Relaxed crystal structures

ZnAl3O5 (P63mc), relaxed in r2SCAN:
{"group": "P6_3mc", "cell": {"a": 2.888, "c": 26.795}, "sites": [["Zn", "2b", "1/3", "2/3", 0], ["Al", "2b", "1/3", "2/3", 0.2511], ["Al", "2b", "1/3", "2/3", 0.3995], ["Al", "2b", "1/3", "2/3", 0.6415], ["O", "2a", 0, 0, 0.1141], ["O", "2a", 0, 0, 0.2711], ["O", "2a", 0, 0, 0.4459], ["O", "2b", "1/3", "2/3", 0.1868], ["O", "2b", "1/3", "2/3", 0.8718]]}

ZnAl3O5 (P-1), relaxed in r2SCAN:
{"group": "P-1", "cell": {"a": 4.812, "b": 4.813, "c": 24.288, "alpha": 91.94, "beta": 86.18, "gamma": 119.98}, "sites": [["Al", "2i", 0.3299, 0.6667, 0.0102], ["Al", "2i", 0.9737, 0.0003, 0.0787], ["Al", "2i", 0.6335, 0.3338, 0.0991], ["Al", "2i", 0.2772, 0.6673, 0.1677], ["Al", "2i", 0.937, 0.0008, 0.1881], ["Al", "2i", 0.5814, 0.3343, 0.255], ["Al", "2i", 0.2402, 0.6678, 0.2778], ["Al", "2i", 0.8823, 0.0013, 0.3506], ["Al", "2i", 0.5457, 0.3352, 0.3609], ["O", "2i", 0.3461, 0.3335, 0.0445], ["O", "2i", 0.6518, 0.0278, 0.0445], ["O", "2i", 0.9575, 0.6392, 0.0445], ["O", "2i", 0.2611, 0.0006, 0.1334], ["O", "2i", 0.9552, 0.3062, 0.1334], ["O", "2i", 0.6497, 0.6948, 0.1334], ["O", "2i", 0.9534, 0.6672, 0.2221], ["O", "2i", 0.2594, 0.3624, 0.2221], ["O", "2i", 0.5641, 0.9731, 0.2221], ["O", "2i", 0.8699, 0.3323, 0.3113], ["O", "2i", 0.5647, 0.6448, 0.3113], ["O", "2i", 0.2524, 0.0268, 0.3114], ["O", "2i", 0.5702, 0.0336, 0.402], ["O", "2i", 0.8339, 0.6737, 0.402], ["O", "2i", 0.1921, 0.2975, 0.4018], ["Zn", "2i", 0.5065, -0.3232, 0.459], ["Zn", "2i", 1.1741, 0.9814, 0.4572], ["Zn", "2i", -0.1314, 0.3449, 0.4576]]}

ZnAl3O5 (R-3m), relaxed in r2SCAN:
{"group": "R-3m", "cell": {"a": 5.627, "c": 49.042}, "sites": [["Zn", "6c", 0, 0, 0.0366], ["Zn", "9d", 0.5, 0, 0.5], ["Al", "6c", 0, 0, 0.2862], ["Al", "6c", 0, 0, 0.393], ["Al", "6c", 0, 0, 0.464], ["Al", "9e", 0.5, 0, 0], ["Al", "18h", 0.1639, 0.8361, 0.903], ["O", "3b", 0, 0, 0.5], ["O", "6c", 0, 0, 0.076], ["O", "6c", 0, 0, 0.2217], ["O", "6c", 0, 0, 0.3556], ["O", "18h", 0.1483, 0.8517, 0.6881], ["O", "18h", 0.1566, 0.8434, 0.2638], ["O", "18h", 0.1652, 0.8348, 0.5516]]}

ZnAl3O5 (P3), relaxed in r2SCAN:
{"group": "P3", "cell": {"a": 4.8, "c": 33.124}, "sites": [["Al", "1a", 0, 0, 0.0405], ["Al", "1a", 0, 0, 0.1559], ["Al", "1a", 0, 0, 0.236], ["Al", "1a", 0, 0, 0.3553], ["Al", "1a", 0, 0, 0.9605], ["Al", "1a", 0, 0, 0.8451], ["Al", "1a", 0, 0, 0.7651], ["Al", "1a", 0, 0, 0.6483], ["Al", "1b", "1/3", "2/3", 0.0256], ["Al", "1b", "1/3", "2/3", 0.1056], ["Al", "1b", "1/3", "2/3", 0.221], ["Al", "1b", "1/3", "2/3", 0.3014], ["Al", "1b", "1/3", "2/3", 0.9102], ["Al", "1b", "1/3", "2/3", 0.8302], ["Al", "1b", "1/3", "2/3", 0.715], ["Al", "1b", "1/3", "2/3", 0.6357], ["Al", "1c", "2/3", "1/3", 0.0907], ["Al", "1c", "2/3", "1/3", 0.1707], ["Al", "1c", "2/3", "1/3", 0.2852], ["Al", "1c", "2/3", "1/3", 0.3628], ["Al", "1c", "2/3", "1/3", 0.9754], ["Al", "1c", "2/3", "1/3", 0.8954], ["Al", "1c", "2/3", "1/3", 0.78], ["Al", "1c", "2/3", "1/3", 0.7], ["O", "3d", 0.3061, 0.0005, 0.0011], ["O", "3d", 0.0277, 0.6672, 0.0662], ["O", "3d", 0.9728, 0.3338, 0.1313], ["O", "3d", 0.6944, 0.0006, 0.1965], ["O", "3d", 0.6389, 0.6667, 0.2615], ["O", "3d", 0.3565, 0.3322, 0.3269], ["O", "3d", 0.327, 0.0338, 0.3933], ["O", "3d", 0.6661, 0.0272, 0.9359], ["O", "3d", 0.3328, 0.9723, 0.8708], ["O", "3d", -0.0005, 0.6939, 0.8057], ["O", "3d", 0.6659, 0.6389, 0.7406], ["O", "3d", 0.3338, 0.3592, 0.6753], ["O", "3d", 0.0281, 0.3175, 0.6096], ["O", "1b", "1/3", "2/3", 0.4804], ["Zn", "1b", "1/3", "2/3", 0.4179], ["Zn", "1a", 0, 0, 0.4399], ["Zn", "1c", "2/3", "1/3", 0.4427], ["Zn", "3d", 0.3377, 0.0459, 0.5066], ["Zn", "1a", 0, 0, 0.5683], ["Zn", "1c", "2/3", "1/3", 0.5886]]}

ZnAl3O5 (P6322), relaxed in r2SCAN:
{"group": "P6_322", "cell": {"a": 4.836, "c": 18.453}, "sites": [["Al", "4e", 0, 0, 0.0709], ["Al", "4f", "1/3", "2/3", 0.0465], ["Al", "4f", "2/3", "1/3", 0.1557], ["Zn", "4f", "1/3", "2/3", 0.1915], ["O", "6g", 0.3074, 0, 0], ["O", "12i", 0.0157, 0.6672, 0.1161], ["O", "2d", "2/3", "1/3", 0.25]]}

ZnAl3O5 (P21/c), relaxed in r2SCAN:
{"group": "P2_1/a", "cell": {"a": 5.137, "b": 4.802, "c": 26.915, "beta": 95.99}, "sites": [["O", "4e", 0.6809, 0.8472, 0.0251], ["Al", "4e", 0.337, -0.0004, 0.0385], ["O", "4e", 0.5703, 0.306, 0.0648], ["Al", "4e", 0.8035, -0.0003, 0.091], ["O", "4e", 0.4597, 0.8472, 0.1044], ["O", "4e", 0.8212, 0.1532, 0.1547], ["Al", "4e", 0.4776, 0.0001, 0.168], ["O", "4e", 0.7107, 0.6942, 0.1941], ["Al", "4e", 0.9442, 0.0002, 0.2204], ["O", "4e", 0.6002, 0.1535, 0.2342], ["O", "4e", 0.9632, 0.8481, 0.2836], ["Al", "4e", 0.6187, -0.0005, 0.2977], ["O", "4e", 0.8553, 0.3053, 0.3256], ["Al", "4e", 1.0829, -0.0059, 0.3503], ["O", "4e", 0.7437, 0.8431, 0.3618], ["O", "4e", 1.1238, 0.1015, 0.4172], ["Zn", "4e", 0.7377, 0.0185, 0.4269], ["Zn", "4e", 0.7238, 0.0802, 0.5217]]}

ZnAl3O5 (C2/c), relaxed in r2SCAN:
{"group": "C2/c", "cell": {"a": 53.45, "b": 4.816, "c": 5.146, "beta": 90.18}, "sites": [["O", "8f", 0.2626, 0.0973, 0.6678], ["Al", "8f", 0.2693, 0.2495, 0.3164], ["O", "8f", 0.2824, 0.5559, 0.5359], ["Al", "8f", 0.2955, 0.2496, 0.7555], ["O", "8f", 0.3022, 0.0972, 0.4042], ["O", "8f", 0.3273, 0.4031, 0.7393], ["Al", "8f", 0.334, 0.2501, 0.3882], ["O", "8f", 0.347, 0.9443, 0.6077], ["Al", "8f", 0.3602, 0.2504, 0.8275], ["O", "8f", 0.3671, 0.4033, 0.4759], ["O", "8f", 0.3918, 0.098, 0.8129], ["Al", "8f", 0.3989, 0.2493, 0.4605], ["O", "8f", 0.4127, 0.555, 0.6825], ["Al", "8f", 0.425, 0.2445, 0.8973], ["O", "8f", 0.431, 0.092, 0.5524], ["O", "8f", 0.4584, 0.3583, 0.8998], ["Zn", "8f", 0.464, 0.2617, 0.5151], ["Zn", "8f", 0.4881, 0.2058, 0.0471]]}

ZnAl3O5 (P-1), relaxed in r2SCAN:
{"group": "P-1", "cell": {"a": 5.141, "b": 5.152, "c": 31.174, "alpha": 96.47, "beta": 94.68, "gamma": 55.28}, "sites": [["Al", "2i", 0.2048, 0.2131, 0.0187], ["Al", "2i", 0.4862, 0.5063, 0.0446], ["Al", "2i", 0.8963, 0.9319, 0.0821], ["Al", "2i", 0.1777, 0.2251, 0.1079], ["Al", "2i", 0.5872, 0.6515, 0.1454], ["Al", "2i", 0.8687, 0.9447, 0.1713], ["Al", "2i", 0.2793, 0.37, 0.2086], ["Al", "2i", 0.5599, 0.6635, 0.2346], ["Al", "2i", -0.0292, 1.0886, 0.2724], ["Al", "2i", 0.2506, 0.3849, 0.2973], ["Al", "2i", 0.6565, 0.8181, 0.336], ["Al", "2i", -0.0645, 1.1128, 0.362], ["O", "2i", 0.7714, 0.4686, 0.0072], ["O", "2i", 0.6518, 0.0533, 0.0317], ["O", "2i", 0.2259, 0.9445, 0.0562], ["O", "2i", 0.1566, 0.4938, 0.0705], ["O", "2i", 0.7307, 0.385, 0.095], ["O", "2i", 0.611, 0.9697, 0.1195], ["O", "2i", 0.1538, 0.9069, 0.1338], ["O", "2i", 0.0343, 0.4916, 0.1583], ["O", "2i", 0.6086, 0.3828, 0.1827], ["O", "2i", 0.5388, 0.932, 0.1971], ["O", "2i", 0.1129, 0.823, 0.2217], ["O", "2i", -0.0066, 0.4091, 0.2464], ["O", "2i", 0.5388, 0.3439, 0.2601], ["O", "2i", 0.4141, 0.931, 0.2849], ["O", "2i", -0.001, 0.8181, 0.3102], ["O", "2i", 0.9175, 0.3818, 0.3251], ["O", "2i", 0.5124, 0.2509, 0.345], ["O", "2i", 0.3565, 0.8914, 0.3741], ["O", "2i", 0.9082, 0.8095, 0.3903], ["O", "2i", 0.7823, 0.3727, 0.4164], ["Zn", "2i", 0.3451, 0.5247, 0.3963], ["Zn", "2i", 0.6084, 0.8459, 0.4278], ["Zn", "2i", 0.0068, 0.2008, 0.4688], ["Zn", "2i", 0.4945, 0.2434, 0.494]]}

ZnAl3O5 (C2/m), relaxed in r2SCAN:
{"group": "C2/m", "cell": {"a": 9.443, "b": 2.881, "c": 13.415, "beta": 93.24}, "sites": [["O", "4i", 0.741, 0, 0.1156], ["O", "4i", 0.9579, 0.5, 0.2024], ["O", "4i", 0.1774, 0, 0.2949], ["O", "4i", 0.9213, 0, 0.376], ["O", "4i", 0.1674, 0.5, 0.446], ["Al", "4i", 0.2943, 0, 0.417], ["Al", "4i", 0.0492, 0.5, 0.3255], ["Al", "4i", 0.7704, 0.5, 0.1819], ["Zn", "4i", 0.9677, 0, 0.081]]}

ZnAl3O5 (P21/m), relaxed in r2SCAN:
{"group": "P2_1/m", "cell": {"a": 7.266, "b": 2.931, "c": 9.242, "beta": 92.22}, "sites": [["Zn", "2e", 0.1047, 0.25, 0.4362], ["Al", "2e", 0.2608, 0.25, 0.1389], ["Al", "2e", 0.4772, 0.25, 0.6348], ["Al", "2e", 0.8189, 0.25, 0.1623], ["O", "2e", 0.049, 0.25, 0.2209], ["O", "2e", 0.2161, 0.25, 0.9471], ["O", "2e", 0.3747, 0.25, 0.4393], ["O", "2e", 0.6212, 0.25, 0.8142], ["O", "2e", 0.666, 0.25, 0.3016]]}
